Relaxed point defects in Bi4SeS5 (C2/m)

Each is one defect in a periodic cell, named by the atoms that it adds and removes. Nearby atoms may have rearranged, and its site needn't be the most stable one. Unless it was free, the lattice is the bulk crystal's, which may come from another functional.

One interstitial H atom (Bi20HS25Se5, charge +1), loosely relaxed in HSE06:
51
Lattice="8.806 -6.0979 -0.2434 -2.0208 -8.1305 7.8988 -6.7853 -6.0979 -7.6554" pbc="T T T"
Se 1.993 -12.176 -7.866
S -1.157 -10.149 -6.716
Bi 1.801 -10.221 -5.675
Bi -7.055 -8.09 -5.471
S 4.302 -10.181 -5.253
S -4.548 -8.142 -5.035
S 0.801 -8.151 -3.988
H -2.077 -6.045 -3.909
S 1.305 -12.208 -3.846
S -2.286 -10.26 -2.65
S -2.248 -14.225 -2.609
S -2.06 -6.078 -2.574
Bi 0.271 -14.324 -2.193
Bi 0.222 -10.15 -2.232
Bi 0.645 -6.111 -2.178
S 3.107 -14.247 -1.117
S 3.08 -10.125 -1.105
S 3.185 -6.116 -1.132
Bi 5.77 -9.989 -0.993
Bi 5.904 -6.016 -1.026
S -5.654 -12.213 -0.937
Bi -2.956 -12.24 -0.783
Bi -2.981 -16.283 -0.733
Bi -3.036 -8.278 -0.729
Se -0.009 -16.229 0.033
Se -0.001 -8.116 -0.026
Se -0.03 -4.064 -0.037
Se -0.005 -12.175 0.062
Bi 2.986 -12.218 0.755
Bi 2.932 -8.141 0.831
Bi 2.919 -4.042 0.811
Bi -5.857 -14.239 0.936
S 5.636 -8.144 0.92
S -3.146 -6.113 1.03
Bi -5.878 -10.193 1.057
S -3.201 -14.248 1.194
S -3.166 -10.13 1.161
Bi -0.27 -14.251 2.075
Bi -0.328 -6.071 2.085
Bi -0.187 -10.191 2.163
S 2.217 -14.262 2.627
S 2.161 -6.069 2.635
S 2.282 -10.152 2.67
S 7.623 -10.155 3.666
S -1.301 -8.084 3.843
S -1.022 -12.142 3.938
S 4.505 -16.202 5.012
S 4.55 -12.197 5.053
Bi 7.115 -12.265 5.391
Bi -1.781 -10.178 5.643
S 1.114 -10.169 6.727

One interstitial H atom (Bi20HS25Se5, atomic moments summing to 0.7 μB), relaxed in HSE06:
51
Lattice="8.806 -6.0979 -0.2434 -2.0208 -8.1305 7.8988 -6.7853 -6.0979 -7.6554" pbc="T T T"
S -1.158 -10.14 -6.708
Bi 1.743 -10.231 -5.68
Bi -7.055 -8.139 -5.487
S 4.278 -10.212 -5.268
S -4.527 -8.147 -5.048
S 0.913 -8.151 -3.952
S 1.172 -12.245 -3.894
H -2.113 -6.052 -3.925
S -2.253 -14.22 -2.598
S -2.273 -10.244 -2.635
S -2.067 -6.086 -2.58
Bi 0.284 -14.281 -2.196
Bi 0.268 -10.158 -2.249
Bi 0.651 -6.067 -2.221
S 3.115 -14.271 -1.123
S 3.094 -10.142 -1.117
S 3.2 -6.127 -1.15
Bi 5.782 -9.995 -0.986
Bi 5.901 -6.03 -1.034
S -5.646 -12.206 -0.941
Bi -2.948 -12.243 -0.775
Bi -2.977 -16.289 -0.725
Bi -3.024 -8.291 -0.721
Se 8.778 -6.104 -0.223
Se -0.005 -16.282 0.037
Se 0 -8.125 -0.014
Se -0.025 -4.055 -0.024
Se -0.011 -12.192 0.064
Bi 2.968 -12.214 0.755
Bi 2.92 -8.134 0.82
Bi 2.927 -4.037 0.796
Bi -5.871 -14.225 0.935
S 5.636 -8.144 0.918
S -3.157 -6.094 1.045
Bi -5.903 -10.188 1.064
S -3.211 -14.237 1.213
S -3.172 -10.128 1.175
Bi -0.302 -14.236 2.136
Bi -0.341 -6.084 2.083
Bi -0.23 -10.157 2.165
S 2.217 -14.256 2.627
S 2.269 -10.153 2.648
S 2.168 -6.076 2.622
S 7.621 -10.154 3.672
S -0.993 -12.161 3.94
S -1.208 -8.091 3.89
S 4.505 -16.184 5.011
S 4.543 -12.184 5.056
Bi 7.123 -12.192 5.412
Bi -1.758 -10.114 5.636
S 1.128 -10.191 6.715

One interstitial H atom (Bi20HS25Se5, charge -1), loosely relaxed in HSE06:
51
Lattice="8.806 -6.0979 -0.2434 -2.0208 -8.1305 7.8988 -6.7853 -6.0979 -7.6554" pbc="T T T"
S -1.172 -10.264 -6.826
Bi 1.74 -10.287 -5.811
Bi -7.148 -8.077 -5.583
S -4.601 -8.169 -5.131
S -4.539 -4.114 -5.092
S 0.753 -8.221 -3.952
S 1.187 -12.215 -3.919
S -2.223 -14.181 -2.585
S -2.317 -6.241 -2.585
S -2.295 -10.15 -2.542
Bi 0.248 -6.253 -2.156
Bi 0.351 -14.17 -2.115
Bi 0.249 -10.158 -2.134
S 3.191 -14.232 -1.151
S 3.085 -10.216 -1.072
S 3.079 -6.223 -1.146
Bi 5.777 -6.001 -1.054
S -5.616 -12.274 -1.013
Bi 5.796 -10.311 -1.023
Bi -2.916 -16.219 -0.849
Bi -2.995 -12.241 -0.684
Bi -2.95 -8.191 -0.707
Se -0.007 -16.285 -0.05
Se -0.015 -3.998 -0.107
Se 0.013 -8.23 0.042
Se 0.024 -12.346 0.059
Bi 2.861 -4.076 0.721
Bi 2.931 -8.163 0.794
S 5.657 -8.1 0.771
Bi 2.876 -12.198 0.882
Bi -5.881 -10.183 0.949
Bi -5.855 -14.224 0.956
S -3.202 -14.222 1.218
S -3.153 -5.973 1.155
S -3.235 -10.206 1.288
Bi -0.277 -5.913 2.082
Bi -0.292 -14.405 2.203
Bi -0.38 -10.398 2.425
S 2.28 -14.379 2.617
S 2.255 -5.993 2.582
S 2.188 -10.244 2.717
S 7.778 -10.108 3.615
H -4.167 -10.161 3.806
S -1.327 -7.783 3.813
S -0.749 -12.558 3.96
S 4.454 -12.073 4.969
S -3.952 -10.223 5.127
Bi -1.262 -9.913 5.331
Bi 7.01 -12.068 5.356
S 1.217 -10.143 6.638
Se 6.751 -14.153 7.585
